Relaxed structures from a DFT study of B on C's site in SiC (P63mc)

They can include metastable forms and reference structures, such as a clean host or a free molecule. Learned potentials proposed many of the starting structures, and made any amorphous part.

A periodic cell (BC91Si92, charge +1, atomic moments summing to 1.2 μB), relaxed in r2SCAN:
184
Lattice="1.5389 7.9964 10.0772 10.7724 7.9964 0 -9.2335 10.6619 0" pbc="T T T"
Si 6.155 5.332 -0.001
Si -1.539 7.996 0
Si 1.538 7.997 -0.001
Si 0 10.663 0
Si 3.078 10.662 -0.001
Si 6.158 10.659 -0.001
Si -4.618 13.328 -0.001
Si -1.541 13.329 0
Si 1.539 13.33 0
C 1.548 2.676 1.883
C -0.003 5.332 1.888
C 3.079 5.333 1.886
C -4.619 7.995 1.888
C -1.541 7.996 1.888
C 1.536 7.997 1.887
C 4.611 7.997 1.886
C 7.675 8 1.891
C -6.146 10.665 1.881
C -3.076 10.662 1.887
C -0.002 10.66 1.887
C 3.075 10.661 1.886
C 6.152 10.663 1.888
C 9.217 10.676 1.886
C -4.618 13.327 1.888
C -1.54 13.321 1.888
C 1.538 13.325 1.888
C 4.616 13.324 1.886
C 7.689 13.33 1.887
C -3.081 15.992 1.888
C -0.008 15.974 1.89
C 3.078 15.974 1.881
B 1.515 18.662 1.859
Si -1.545 4.459 2.526
Si 1.538 4.458 2.524
Si -3.076 7.11 2.522
Si -0.002 7.112 2.519
Si 3.073 7.111 2.52
Si 6.14 7.104 2.526
Si -4.605 9.768 2.524
Si -1.538 9.773 2.52
Si 1.537 9.775 2.518
Si 4.612 9.776 2.519
Si 7.687 9.777 2.529
Si -6.155 12.442 2.525
Si -3.081 12.438 2.522
Si -0.001 12.436 2.521
Si 3.076 12.438 2.52
Si 6.155 12.439 2.522
Si -4.62 15.103 2.521
Si -1.553 15.094 2.526
Si 1.534 15.098 2.528
Si 4.627 15.094 2.524
Si 3.138 17.728 2.546
Si 10.765 9.845 2.56
Si -0.054 17.74 2.579
C 1.538 4.445 4.413
C -0.003 7.108 4.41
C 3.076 7.107 4.41
C -4.619 9.775 4.414
C -1.541 9.774 4.412
C 1.537 9.774 4.41
C 4.615 9.774 4.411
C 7.693 9.773 4.42
C -6.158 12.44 4.417
C -3.08 12.438 4.415
C -0.001 12.438 4.413
C 3.075 12.44 4.412
C 6.152 12.439 4.414
C 9.229 12.442 4.414
C -4.617 15.103 4.412
C -1.543 15.1 4.417
C 1.536 15.104 4.419
C 4.614 15.104 4.413
C 7.69 15.106 4.413
C -3.083 17.768 4.415
C 3.082 17.765 4.427
C 1.534 20.454 4.437
C -0.024 17.758 4.452
Si -0.003 5.332 5.037
Si -1.541 7.997 5.035
Si 1.537 7.997 5.032
Si 4.615 7.996 5.034
Si -3.077 10.662 5.04
Si 0 10.661 5.034
Si 3.076 10.663 5.032
Si 6.151 10.662 5.04
Si -4.615 13.328 5.04
Si -1.539 13.323 5.041
Si 1.537 13.324 5.04
Si 4.613 13.325 5.04
Si 7.689 13.329 5.041
Si -6.152 15.993 5.036
Si -3.079 15.991 5.041
Si 3.074 15.984 5.049
Si 6.153 15.993 5.041
Si 1.532 18.66 5.043
Si 4.621 18.664 5.048
Si 9.224 10.668 5.053
Si -0.006 15.982 5.057
Si -1.552 18.659 5.056
Si 3.082 21.33 5.051
C 1.54 7.996 6.918
C -3.078 10.661 6.927
C 0 10.664 6.92
C 3.077 10.667 6.916
C 6.153 10.663 6.926
C -4.615 13.327 6.927
C -1.538 13.326 6.928
C 1.538 13.327 6.927
C 4.615 13.328 6.926
C 7.692 13.328 6.927
C 10.768 13.326 6.921
C -6.152 15.991 6.919
C -3.076 15.991 6.928
C -0.001 15.989 6.937
C 3.076 15.992 6.932
C 6.154 15.993 6.927
C 9.231 15.991 6.921
C -4.613 18.657 6.917
C -1.543 18.66 6.936
C 1.538 18.66 6.929
C 4.617 18.659 6.931
C -0.005 21.326 6.934
C 3.079 21.326 6.932
Si -0.002 8.887 7.54
Si 3.088 8.89 7.534
Si -7.693 16.875 7.539
Si -1.538 11.549 7.557
Si 1.539 11.55 7.554
Si 4.615 11.551 7.556
Si 7.69 11.552 7.562
Si -3.076 14.214 7.559
Si 0 14.213 7.564
Si 3.076 14.213 7.561
Si 6.154 14.216 7.558
Si 9.232 14.216 7.556
Si -4.615 16.881 7.552
Si -1.54 16.881 7.564
Si 1.537 16.882 7.564
Si 4.617 16.881 7.56
Si 7.694 16.88 7.557
Si -3.079 19.548 7.56
Si -0.002 19.548 7.563
Si 3.078 19.548 7.561
Si 6.159 19.547 7.56
Si 1.537 22.214 7.56
Si 4.621 22.212 7.557
C 3.102 8.897 9.413
C -4.616 16.881 9.449
C 10.763 16.889 9.431
C 3.081 24.861 9.423
C -1.539 11.55 9.452
C 1.539 11.55 9.45
C 4.617 11.553 9.45
C -3.078 14.216 9.453
C 0 14.214 9.456
C 3.077 14.216 9.453
C 6.155 14.217 9.452
C 9.235 14.217 9.452
C -1.539 16.881 9.455
C 1.538 16.883 9.455
C 4.616 16.881 9.453
C 7.696 16.88 9.452
C -3.075 19.548 9.452
C 0.001 19.548 9.455
C 3.078 19.548 9.454
C 6.157 19.545 9.453
C -1.541 22.214 9.454
C 1.538 22.214 9.454
C 4.619 22.21 9.45
Si 1.567 7.998 10.004
Si 0.003 10.662 10.071
Si 3.078 10.663 10.067
Si -1.539 13.328 10.076
Si 1.539 13.328 10.075
Si 4.616 13.329 10.074
Si -3.077 15.992 10.074
Si 6.155 15.993 10.075
Si 9.24 15.992 10.076
Si -4.613 18.659 10.064
Si -1.537 18.659 10.075
Si 6.157 21.322 10.075
Si 1.541 23.995 10.075
Si 4.618 23.988 10.065

A periodic cell (BC91Si92, atomic moments summing to 0.6 μB), relaxed in r2SCAN:
184
Lattice="1.5389 7.9964 10.0772 10.7724 7.9964 0 -9.2335 10.6619 0" pbc="T T T"
Si -3.077 10.662 -0.001
Si 1.539 13.333 -0.001
C 1.558 2.678 1.887
C 0.002 5.327 1.886
C 3.081 5.335 1.885
C -4.614 7.996 1.887
C -1.539 7.995 1.887
C 1.534 7.997 1.884
C 4.6 7.998 1.886
C 7.647 7.994 1.886
C -6.116 10.667 1.888
C -3.065 10.661 1.888
C 0.003 10.663 1.886
C 3.077 10.665 1.886
C 6.153 10.662 1.887
C 9.233 10.654 1.885
C -4.61 13.33 1.888
C -1.542 13.322 1.886
C 1.538 13.335 1.888
C 4.615 13.33 1.886
C 7.694 13.323 1.885
C -3.084 15.992 1.886
C -0.022 15.972 1.888
C 3.076 15.998 1.885
B 1.513 18.634 1.864
Si -1.536 4.443 2.521
Si 1.548 4.45 2.519
Si -3.075 7.106 2.519
Si -0.001 7.108 2.516
Si 3.071 7.111 2.516
Si 6.133 7.108 2.517
Si -4.593 9.775 2.521
Si -1.532 9.774 2.518
Si 1.539 9.775 2.515
Si 4.613 9.773 2.517
Si 7.692 9.764 2.522
Si -6.141 12.444 2.523
Si -3.074 12.437 2.518
Si 0 12.442 2.517
Si 3.074 12.444 2.517
Si 6.155 12.437 2.52
Si -4.615 15.105 2.517
Si -1.549 15.096 2.519
Si 1.531 15.117 2.521
Si 4.622 15.107 2.522
Si -0.055 17.758 2.54
Si 10.802 9.814 2.563
Si 3.141 17.786 2.552
C 1.539 4.443 4.411
C -0.003 7.107 4.408
C 3.075 7.108 4.409
C -4.611 9.774 4.415
C -1.538 9.773 4.411
C 1.539 9.774 4.408
C 4.615 9.773 4.41
C 7.694 9.769 4.417
C -6.155 12.439 4.418
C -3.078 12.437 4.414
C -0.001 12.441 4.41
C 3.075 12.441 4.41
C 6.154 12.437 4.412
C 9.23 12.438 4.41
C -4.619 15.102 4.411
C -1.544 15.101 4.415
C 1.536 15.11 4.417
C 4.617 15.104 4.413
C 7.693 15.103 4.41
C -3.086 17.768 4.412
C -0.023 17.76 4.441
C 3.097 17.769 4.438
C 1.543 20.453 4.442
Si -0.003 5.33 5.034
Si -1.541 7.996 5.034
Si 1.538 7.997 5.032
Si 4.615 7.995 5.034
Si -3.075 10.663 5.04
Si 0.001 10.664 5.032
Si 3.077 10.664 5.033
Si 6.154 10.659 5.038
Si 9.227 10.663 5.048
Si -4.615 13.327 5.039
Si -1.54 13.327 5.038
Si 1.537 13.331 5.037
Si 4.614 13.325 5.037
Si 7.69 13.326 5.038
Si -6.154 15.993 5.033
Si -3.082 15.991 5.036
Si -0.009 15.992 5.047
Si 3.077 15.991 5.045
Si 6.155 15.993 5.039
Si -1.548 18.652 5.048
Si 1.531 18.652 5.032
Si 4.625 18.66 5.052
Si 3.083 21.328 5.053
C 1.537 7.996 6.917
C -3.077 10.662 6.928
C 0 10.666 6.917
C 3.079 10.666 6.917
C 6.155 10.662 6.926
C -4.615 13.327 6.928
C -1.539 13.327 6.927
C 1.539 13.329 6.926
C 4.616 13.329 6.925
C 7.693 13.327 6.925
C 10.767 13.324 6.916
C -6.152 15.99 6.917
C -3.078 15.992 6.925
C -0.002 15.99 6.934
C 3.076 15.993 6.93
C 6.153 15.994 6.926
C 9.227 15.991 6.917
C -4.614 18.657 6.918
C -1.542 18.658 6.934
C 1.538 18.658 6.925
C 4.62 18.661 6.935
C -0.003 21.324 6.931
C 3.081 21.326 6.935
Si -0.009 8.887 7.54
Si 3.084 8.888 7.541
Si -7.696 16.873 7.539
Si -1.537 11.55 7.556
Si 1.54 11.549 7.552
Si 4.617 11.551 7.555
Si 7.692 11.551 7.56
Si -3.078 14.216 7.557
Si 0 14.215 7.559
Si 3.077 14.216 7.558
Si 6.155 14.217 7.557
Si 9.233 14.216 7.554
Si -4.618 16.883 7.553
Si -1.541 16.88 7.561
Si 1.537 16.881 7.56
Si 4.615 16.882 7.56
Si 7.693 16.881 7.557
Si -3.078 19.547 7.559
Si -0.001 19.546 7.559
Si 3.076 19.547 7.561
Si 6.158 19.548 7.562
Si 1.537 22.213 7.559
Si 4.619 22.214 7.559
C 3.092 8.891 9.418
C 1.54 11.547 9.448
C 9.232 14.216 9.449
C -4.617 16.884 9.449
C 10.755 16.885 9.418
C 3.076 24.858 9.415
C -1.537 11.549 9.451
C 4.617 11.551 9.45
C -3.077 14.216 9.452
C 0 14.213 9.453
C 3.076 14.215 9.452
C 6.154 14.217 9.451
C -1.541 16.881 9.455
C 1.536 16.882 9.453
C 4.613 16.883 9.453
C 7.69 16.881 9.451
C -3.076 19.548 9.452
C 0 19.546 9.453
C 3.077 19.55 9.454
C 6.157 19.549 9.455
C -1.54 22.213 9.453
C 1.537 22.213 9.452
C 4.62 22.215 9.453
Si 1.54 7.992 10.02
Si 0.005 10.651 10.069
Si 3.079 10.654 10.07
Si -1.538 13.325 10.073
Si 1.539 13.323 10.074
Si 4.616 13.327 10.074
Si 7.694 13.328 10.075
Si -3.08 15.994 10.074
Si -0.002 15.992 10.076
Si 3.075 15.993 10.074
Si 6.151 15.994 10.076
Si 9.233 15.993 10.076
Si -4.618 18.662 10.072
Si 1.539 18.659 10.076
Si 4.616 18.661 10.076
Si 7.696 18.657 10.075
Si -3.078 21.324 10.076
Si -0.001 21.323 10.076
Si 6.156 21.326 10.076
Si 1.539 23.993 10.076
Si 4.612 23.997 10.07

A periodic cell (BC47Si48, charge +1, net moment 2 μB), relaxed in HSE06:
96
Lattice="0 0 10.0772 9.2335 5.3309 0 0 10.6619 0" pbc="T T T"
Si 6.156 5.327 0.004
Si 7.691 13.33 0.005
C 1.556 2.688 1.877
C 4.612 2.663 1.887
C 3.069 5.336 1.881
C 6.118 5.329 1.891
B 9.183 5.305 1.895
C 1.534 7.978 1.88
C 4.613 7.996 1.885
C 7.675 8.003 1.878
C 3.1 10.666 1.878
C 6.151 10.652 1.881
C 9.231 10.66 1.886
C 7.672 13.292 1.892
Si 3.083 1.781 2.523
Si 0.013 1.878 2.529
Si 4.598 4.437 2.526
Si 1.54 4.462 2.522
Si 3.09 7.1 2.525
Si 6.148 7.098 2.526
Si 1.63 9.732 2.535
Si 4.633 9.764 2.522
Si 7.693 9.787 2.524
Si 6.141 12.423 2.526
Si 9.221 12.435 2.527
Si 7.62 15.056 2.572
C 3.074 1.775 4.413
C 1.534 4.443 4.411
C 4.606 4.438 4.417
C 3.076 7.105 4.413
C 6.151 7.103 4.417
C 9.23 7.111 4.417
C 1.54 9.768 4.421
C 4.615 9.769 4.411
C 7.691 9.774 4.412
C 6.147 12.432 4.417
C 9.227 12.437 4.418
C 7.666 4.425 4.456
Si 1.545 2.671 5.038
Si 4.612 2.663 5.042
Si 3.073 5.328 5.042
Si 9.219 5.323 5.03
Si 1.534 7.983 5.041
Si 4.613 7.995 5.041
Si 7.681 8 5.039
Si 3.086 10.666 5.039
Si 6.151 10.659 5.042
Si 9.23 10.66 5.041
Si 6.138 5.328 5.053
Si 7.683 13.313 5.054
C 0.001 0.001 6.921
C 1.539 2.672 6.921
C 4.618 2.666 6.927
C 0 5.333 6.926
C 3.079 5.333 6.926
C 6.15 5.331 6.936
C 1.54 7.997 6.929
C 4.618 7.995 6.926
C 7.695 7.997 6.926
C 3.083 10.659 6.921
C 6.158 10.662 6.926
C 7.693 13.323 6.938
Si 1.552 0.896 7.53
Si 7.692 6.222 7.543
Si 0.001 8.883 7.545
Si 0.001 3.559 7.553
Si 3.083 3.558 7.554
Si 6.155 3.553 7.563
Si 1.54 6.216 7.556
Si 4.615 6.221 7.562
Si 3.083 8.884 7.554
Si 6.153 8.888 7.555
Si 7.696 11.547 7.563
Si 4.623 11.552 7.554
C 1.572 0.909 9.421
C 0.004 3.559 9.449
C 3.086 3.56 9.447
C 1.543 6.219 9.45
C 7.691 6.23 9.45
C 3.083 8.887 9.45
C 6.156 8.889 9.448
C 4.625 11.555 9.448
C 6.16 3.556 9.456
C 4.622 6.223 9.454
C 0.007 8.879 9.453
C 7.7 11.553 9.455
Si 0.039 0.026 9.972
Si 1.547 2.681 10.062
Si 4.62 2.668 10.074
Si 0.002 5.336 10.073
Si 3.083 5.334 10.07
Si 1.55 7.992 10.066
Si 4.622 7.996 10.072
Si 7.696 8.009 10.064
Si 3.094 10.662 10.062
Si 6.16 10.665 10.07

A periodic cell (BC47Si48, charge -1), relaxed in HSE06:
96
Lattice="0 0 10.0772 9.2335 5.3309 0 0 10.6619 0" pbc="T T T"
Si 1.54 2.659 0.003
Si 4.618 2.667 0.003
Si -0.001 5.329 0.002
Si 3.077 5.33 0.003
Si 6.16 5.336 0.004
Si 1.533 7.998 0.004
Si 4.615 7.997 0.003
Si 7.693 7.992 0.003
Si 3.072 10.665 0.004
Si 6.154 10.663 0.003
Si 7.7 13.33 0.003
C 1.549 2.692 1.889
C 4.612 2.663 1.89
C 3.076 5.33 1.888
C 6.124 5.327 1.89
B 9.232 5.33 1.89
C 1.556 7.971 1.89
C 4.618 7.994 1.89
C 7.68 8.025 1.89
C 3.106 10.657 1.89
C 6.154 10.663 1.888
C 9.232 10.666 1.889
C 7.676 13.304 1.89
Si 3.068 1.772 2.514
Si 4.604 4.44 2.515
Si 7.672 4.43 2.525
Si 1.54 4.45 2.515
Si 3.082 7.099 2.516
Si 6.159 7.103 2.516
Si 9.229 7.131 2.524
Si 1.556 9.76 2.524
Si 4.625 9.771 2.515
Si 7.688 9.783 2.515
Si 6.148 12.431 2.516
Si 9.231 12.446 2.516
C 3.075 1.775 4.414
C 1.538 4.448 4.412
C 4.611 4.439 4.412
C 7.675 4.433 4.434
C -0.001 7.111 4.415
C 3.081 7.103 4.413
C 6.157 7.106 4.415
C 9.231 7.131 4.432
C 1.556 9.762 4.432
C 4.622 9.77 4.412
C 7.693 9.779 4.412
C 6.151 12.435 4.413
Si 0 0.001 5.011
Si 1.536 2.67 5.038
Si 4.614 2.663 5.035
Si 0 5.335 5.035
Si 3.078 5.33 5.038
Si 6.152 5.326 5.04
Si 1.546 7.996 5.039
Si 4.619 7.994 5.036
Si 7.696 8.002 5.039
Si 3.082 10.656 5.038
Si 6.155 10.662 5.038
Si 7.688 13.328 5.039
C -0.001 0 6.912
C 1.542 2.672 6.923
C 4.617 2.666 6.926
C -0.001 5.33 6.925
C 3.078 5.33 6.927
C 6.149 5.332 6.925
C 1.543 7.989 6.924
C 4.617 7.996 6.926
C 7.69 8.003 6.924
C 3.086 10.661 6.923
C 6.155 10.662 6.927
C 7.691 13.321 6.924
Si 1.543 0.89 7.544
Si 7.693 6.222 7.547
Si 0.002 8.882 7.545
Si 0.001 3.552 7.558
Si 3.079 3.553 7.561
Si 6.158 3.556 7.558
Si 1.539 6.217 7.561
Si 4.616 6.221 7.561
Si 3.077 8.886 7.559
Si 6.155 8.886 7.561
Si 7.696 11.55 7.561
Si 4.618 11.552 7.561
C 1.552 0.896 9.423
C 7.685 6.228 9.425
C 0.001 8.871 9.423
C 0.001 3.552 9.453
C 3.081 3.555 9.454
C 6.159 3.557 9.453
C 1.54 6.217 9.453
C 4.615 6.221 9.453
C 3.077 8.886 9.453
C 6.153 8.888 9.453
C 7.695 11.549 9.453
C 4.618 11.553 9.453
Si 0.001 10.661 10.057

A periodic cell (BC47Si48, net moment 1 μB), relaxed in HSE06:
96
Lattice="0 0 10.0772 9.2335 5.3309 0 0 10.6619 0" pbc="T T T"
Si 4.617 2.666 0.001
Si 4.616 7.996 -0.001
C 1.557 2.681 1.885
C 4.613 2.665 1.889
C -0.001 5.332 1.888
C 3.066 5.337 1.886
C 6.112 5.33 1.888
C 1.532 8 1.887
C 4.617 7.996 1.889
C 7.697 7.983 1.884
C 6.16 10.649 1.885
C 3.111 10.665 1.889
C 7.671 13.297 1.887
B 9.203 15.952 1.859
Si 4.598 4.442 2.52
Si 7.633 4.419 2.54
Si 1.539 4.457 2.519
Si 3.08 7.112 2.522
Si 6.154 7.098 2.521
Si 4.632 9.768 2.521
Si 7.699 9.778 2.521
Si 3.085 12.439 2.524
Si 6.145 12.425 2.52
Si 9.222 12.449 2.522
Si 0.033 1.834 2.555
Si 1.599 9.787 2.559
C 0.005 1.79 4.428
C 1.537 4.447 4.411
C 4.606 4.44 4.414
C 7.67 4.432 4.437
C 3.077 7.106 4.412
C 6.155 7.104 4.415
C 1.557 9.769 4.439
C 4.621 9.768 4.415
C 7.695 9.773 4.411
C 3.078 12.437 4.418
C 6.149 12.433 4.413
C 9.229 12.443 4.416
Si 1.546 2.673 5.044
Si 4.615 2.665 5.041
Si -0.001 5.334 5.038
Si 3.075 5.331 5.041
Si 6.144 5.325 5.044
Si 1.541 7.992 5.043
Si 4.617 7.993 5.039
Si 7.69 7.999 5.039
Si 3.088 10.66 5.048
Si 6.155 10.66 5.039
Si 7.683 13.323 5.043
Si 9.226 15.985 5.026
C 1.541 2.67 6.923
C 4.615 2.665 6.929
C 3.074 5.33 6.928
C 6.145 5.33 6.925
C 9.232 5.331 6.915
C 1.541 7.992 6.924
C 4.615 7.996 6.927
C 7.692 8.001 6.919
C 3.086 10.662 6.926
C 6.155 10.66 6.927
C 9.232 10.661 6.925
C 7.689 13.321 6.925
Si 1.546 0.892 7.543
Si 7.685 6.222 7.539
Si 9.231 14.209 7.541
Si 0 3.553 7.554
Si 3.078 3.555 7.561
Si 6.155 3.554 7.558
Si 1.537 6.219 7.56
Si 4.613 6.22 7.559
Si 3.078 8.886 7.557
Si 6.154 8.884 7.558
Si 7.694 11.549 7.559
Si 4.619 11.551 7.562
C 1.552 0.896 9.421
C 7.677 6.227 9.417
C 9.23 14.201 9.421
C 0 3.555 9.45
C 3.079 3.557 9.455
C 6.155 3.555 9.452
C 1.537 6.222 9.454
C 4.612 6.221 9.452
C 3.078 8.886 9.453
C 6.156 8.884 9.453
C 7.693 11.549 9.452
C 4.62 11.552 9.455
Si 9.229 5.336 10.014
Si 1.538 2.661 10.069
Si 3.074 5.334 10.076
Si 6.154 5.332 10.075
Si 1.532 8.005 10.072
Si 7.696 7.988 10.066
Si 3.075 10.664 10.073
Si 6.156 10.659 10.075
Si 9.231 10.663 10.075
Si 7.694 13.329 10.076

A periodic cell (BC47Si48, charge +1), relaxed in HSE06:
96
Lattice="0 0 10.0772 9.2335 5.3309 0 0 10.6619 0" pbc="T T T"
Si 4.616 2.67 0.002
B 9.149 5.307 1.828
C 1.566 2.695 1.891
C 4.613 2.669 1.892
C 6.11 5.329 1.886
C 3.057 5.355 1.886
C 1.502 8.038 1.88
C 4.617 8 1.89
C 7.705 7.954 1.881
C 6.153 10.638 1.886
C 3.098 10.68 1.888
C 9.231 10.667 1.891
C 7.661 13.288 1.887
Si 3.094 1.794 2.536
Si 4.598 4.447 2.529
Si 1.539 4.472 2.531
Si 3.088 7.126 2.533
Si 6.158 7.088 2.533
Si 4.635 9.764 2.532
Si 7.711 9.776 2.534
Si 6.143 12.423 2.529
Si 9.213 12.451 2.531
Si 0.08 1.849 2.594
Si 1.635 9.801 2.594
Si 7.625 15.054 2.556
C 0.01 1.8 4.444
C 3.075 1.784 4.423
C 4.604 4.443 4.417
C 7.669 4.429 4.444
C 1.535 4.451 4.417
C 3.077 7.114 4.414
C 6.154 7.105 4.419
C 1.554 9.78 4.441
C 4.615 9.774 4.417
C 7.694 9.777 4.415
C 6.146 12.434 4.417
C 9.227 12.445 4.418
Si 3.073 5.334 5.048
Si 9.214 5.329 5.039
Si 1.535 7.989 5.048
Si 4.617 7.999 5.048
Si 7.682 8.005 5.05
Si 6.149 10.663 5.049
Si 9.23 10.667 5.049
Si 1.549 2.681 5.064
Si 4.614 2.668 5.051
Si 6.14 5.325 5.051
Si 3.091 10.675 5.062
Si 7.679 13.319 5.052
C 1.543 2.678 6.936
C 4.613 2.669 6.935
C 3.074 5.337 6.932
C 6.141 5.33 6.927
C 9.23 5.332 6.918
C 1.541 7.997 6.923
C 4.614 7.998 6.931
C 7.692 8.002 6.926
C 3.084 10.666 6.934
C 6.153 10.66 6.933
C 9.231 10.664 6.932
C 7.684 13.319 6.928
Si 1.544 0.897 7.543
Si 7.681 6.221 7.535
Si 9.226 14.206 7.534
Si -0.001 3.558 7.561
Si 3.08 3.562 7.569
Si 6.153 3.554 7.562
Si 1.536 6.222 7.562
Si 4.612 6.223 7.564
Si 3.078 8.889 7.558
Si 6.154 8.885 7.562
Si 7.691 11.548 7.564
Si 4.62 11.556 7.567
C 1.552 0.901 9.421
C 7.673 6.226 9.413
C 9.227 14.196 9.411
C 0.001 3.558 9.458
C 3.077 3.562 9.464
C 6.154 3.555 9.456
C 1.535 6.229 9.458
C 4.615 6.222 9.457
C 3.08 8.89 9.455
C 6.159 8.882 9.458
C 4.619 11.553 9.461
C 7.691 11.55 9.458
Si 0 -0.001 9.981
Si 1.538 2.666 10.07
Si 3.075 5.342 10.073
Si 6.155 5.33 10.073
Si 1.532 8.014 10.058
Si 4.618 7.995 10.074
Si 7.702 7.985 10.06
Si 3.074 10.668 10.066
Si 6.156 10.659 10.073
Si 9.23 10.669 10.076
Si 7.691 13.33 10.073

A periodic cell (BC47Si48, charge +1, net moment 2 μB), relaxed in DD-RSH-CAM:
96
Lattice="0 0 10.0772 9.2335 5.3309 0 0 10.6619 0" pbc="T T T"
Si 6.156 5.326 0.003
Si 7.691 13.33 0.005
C 1.557 2.689 1.877
C 4.612 2.663 1.887
C 3.069 5.336 1.881
C 6.116 5.33 1.891
B 9.183 5.305 1.895
C 1.534 7.978 1.88
C 4.613 7.996 1.885
C 7.675 8.004 1.878
C 3.101 10.666 1.878
C 6.151 10.651 1.881
C 9.231 10.66 1.886
C 7.672 13.291 1.892
Si 3.082 1.781 2.523
Si 0.014 1.879 2.53
Si 4.597 4.437 2.526
Si 1.54 4.463 2.522
Si 3.09 7.1 2.526
Si 6.149 7.098 2.526
Si 1.632 9.732 2.536
Si 4.633 9.763 2.523
Si 7.693 9.787 2.525
Si 6.14 12.423 2.526
Si 9.221 12.436 2.527
Si 7.618 15.055 2.571
C 3.074 1.775 4.413
C 1.534 4.444 4.411
C 4.606 4.438 4.417
C 3.076 7.105 4.413
C 6.151 7.103 4.418
C 9.23 7.112 4.419
C 1.541 9.768 4.423
C 4.615 9.769 4.411
C 7.691 9.774 4.412
C 6.147 12.432 4.418
C 9.227 12.437 4.418
C 7.666 4.425 4.457
Si 1.546 2.671 5.038
Si 4.612 2.663 5.042
Si 3.073 5.328 5.042
Si 9.22 5.323 5.029
Si 1.535 7.983 5.041
Si 4.614 7.995 5.041
Si 7.681 8 5.038
Si 3.086 10.666 5.039
Si 6.151 10.66 5.042
Si 9.23 10.66 5.041
Si 6.138 5.328 5.052
Si 7.683 13.313 5.053
C 0.001 0.001 6.921
C 1.539 2.672 6.921
C 4.617 2.666 6.927
C 0 5.333 6.926
C 3.079 5.333 6.926
C 6.15 5.331 6.936
C 1.54 7.996 6.929
C 4.618 7.995 6.926
C 7.695 7.998 6.926
C 3.083 10.659 6.922
C 6.158 10.662 6.926
C 7.693 13.322 6.938
Si 1.552 0.896 7.53
Si 7.692 6.222 7.542
Si 0.001 8.883 7.544
Si 0.001 3.559 7.553
Si 3.083 3.558 7.554
Si 6.155 3.553 7.563
Si 1.541 6.216 7.557
Si 4.615 6.221 7.562
Si 3.083 8.884 7.554
Si 6.153 8.888 7.556
Si 7.696 11.547 7.563
Si 4.623 11.552 7.555
C 1.572 0.909 9.421
C 0.004 3.559 9.449
C 3.086 3.56 9.448
C 1.543 6.219 9.45
C 7.69 6.23 9.449
C 3.083 8.887 9.45
C 6.157 8.889 9.449
C 4.625 11.555 9.448
C 6.16 3.556 9.456
C 4.622 6.223 9.455
C 0.007 8.878 9.452
C 7.7 11.553 9.455
Si 0.038 0.026 9.969
Si 1.547 2.681 10.062
Si 4.62 2.668 10.074
Si 0.002 5.337 10.073
Si 3.083 5.334 10.07
Si 1.55 7.993 10.066
Si 4.622 7.996 10.072
Si 7.696 8.009 10.064
Si 3.094 10.662 10.062
Si 6.16 10.666 10.07

A periodic cell (BC47Si48, charge -1), relaxed in DD-RSH-CAM:
96
Lattice="0 0 10.0772 9.2335 5.3309 0 0 10.6619 0" pbc="T T T"
Si 1.54 2.659 0.003
Si 4.618 2.667 0.003
Si -0.001 5.329 0.002
Si 3.077 5.33 0.003
Si 6.16 5.336 0.004
Si 1.533 7.998 0.004
Si 4.615 7.997 0.003
Si 7.693 7.992 0.003
Si 3.072 10.665 0.004
Si 6.154 10.663 0.003
Si 7.7 13.33 0.003
C 1.549 2.692 1.889
C 4.612 2.663 1.89
C 3.076 5.33 1.888
C 6.124 5.327 1.89
B 9.232 5.33 1.89
C 1.556 7.971 1.89
C 4.618 7.994 1.89
C 7.68 8.025 1.89
C 3.106 10.657 1.89
C 6.154 10.663 1.888
C 9.232 10.666 1.889
C 7.676 13.304 1.89
Si 3.068 1.772 2.514
Si 4.604 4.44 2.515
Si 7.672 4.43 2.525
Si 1.54 4.45 2.515
Si 3.082 7.099 2.516
Si 6.159 7.103 2.516
Si 9.229 7.131 2.524
Si 1.556 9.76 2.524
Si 4.625 9.771 2.515
Si 7.688 9.783 2.515
Si 6.148 12.431 2.516
Si 9.231 12.446 2.516
C 3.075 1.775 4.414
C 1.538 4.448 4.412
C 4.611 4.439 4.412
C 7.675 4.433 4.434
C -0.001 7.111 4.415
C 3.081 7.103 4.413
C 6.157 7.106 4.415
C 9.231 7.131 4.432
C 1.556 9.762 4.432
C 4.622 9.77 4.412
C 7.693 9.779 4.412
C 6.151 12.435 4.413
Si 0 0.001 5.011
Si 1.536 2.67 5.038
Si 4.614 2.663 5.035
Si 0 5.335 5.035
Si 3.078 5.33 5.038
Si 6.152 5.326 5.04
Si 1.546 7.996 5.039
Si 4.619 7.994 5.036
Si 7.696 8.002 5.039
Si 3.082 10.656 5.038
Si 6.155 10.662 5.038
Si 7.688 13.328 5.039
C -0.001 0 6.912
C 1.542 2.672 6.923
C 4.617 2.666 6.926
C -0.001 5.33 6.925
C 3.078 5.33 6.927
C 6.149 5.332 6.925
C 1.543 7.989 6.924
C 4.617 7.996 6.926
C 7.69 8.003 6.924
C 3.086 10.661 6.923
C 6.155 10.662 6.927
C 7.691 13.321 6.924
Si 1.543 0.89 7.544
Si 7.693 6.222 7.547
Si 0.002 8.882 7.545
Si 0.001 3.552 7.558
Si 3.079 3.553 7.561
Si 6.158 3.556 7.558
Si 1.539 6.217 7.561
Si 4.616 6.221 7.561
Si 3.077 8.886 7.559
Si 6.155 8.886 7.561
Si 7.696 11.55 7.561
Si 4.618 11.552 7.561
C 1.552 0.896 9.423
C 7.685 6.228 9.425
C 0.001 8.871 9.423
C 0.001 3.552 9.453
C 3.081 3.555 9.454
C 6.159 3.557 9.453
C 1.54 6.217 9.453
C 4.615 6.221 9.453
C 3.077 8.886 9.453
C 6.153 8.888 9.453
C 7.695 11.549 9.453
C 4.618 11.553 9.453
Si 0.001 10.661 10.057
